Crystal record: Pd2Ge2SeS (P21)

This crystal was built from PdGeS (Pca21; itself a constructed crystal) by replacing 50% of the S by Se in an ordered pattern.

How was it computed?
The geometry is from r2SCAN (VASP, 500 eV cutoff) under symmetry constraints. Single-point runs followed with the hybrid HSE06 (VASP). Values from PBEsol (VASP) and the machine-learned potential PET-OMat-S follow a separate relaxation.

Computing times, on virtual CPUs of a shared Intel Xeon server
Method | k-points | One run
r2SCAN (VASP) | 4×4×4 | not given
r2SCAN (GPAW) | 4×4×4 | 1.8 min on 8 CPUs
PBEsol (VASP) | 4×4×4 | not given
mBJ (VASP) | 4×4×4 | not given
TASK (GPAW) | 4×4×4 | 86 s on 8 CPUs
SCAN0 (VASP) | 2×2×2 | not given
HSE06 (VASP) | 2×2×2 | not given
PET-OMat-S | n/a | under 1 s on 1 CPU
One run is the wall time to compute the 12-atom cell from scratch, at fixed geometry with those k-points, plus any analysis of its bands, orbitals and charges, which differs between methods.

The formation energy's elemental references include the S8 molecule.

Where are the atoms?
The crystal is monoclinic, P21 (No. 4), with a = 5.987 Å, b = 5.956 Å, c = 6.064 Å, β = 90.7°. Its sites are S 2a (0.115, 0.612, 0.143); Se 2a (0.381, 0.115, 0.134); Ge 2a (0.108, 0.890, 0.633), 2a (0.385, 0.385, 0.626); Pd 2a (0.009, 0.498, 0.748), 2a (0.496, 0.004, 0.743).

What does the calculation predict?
Method | Band gap (eV) | Formation energy (eV/atom) | Volume per atom (Å³) | Bulk modulus (GPa)
r2SCAN | 0.03 | −0.466 | 18.02 | n/a
HSE06 | 0.17 | n/a | n/a | n/a
PBEsol | 0.00 | −0.487 | 17.52 | n/a
PET-OMat-S | n/a | −0.418 | 18.40 | 100

What is known of its stability?
At 0 K, PET-OMat-S finds no imaginary vibration at the zone centre. Its r2SCAN energy of mixing from PdGeS and PdGeSe in the Pca21 structure is +9 meV/atom.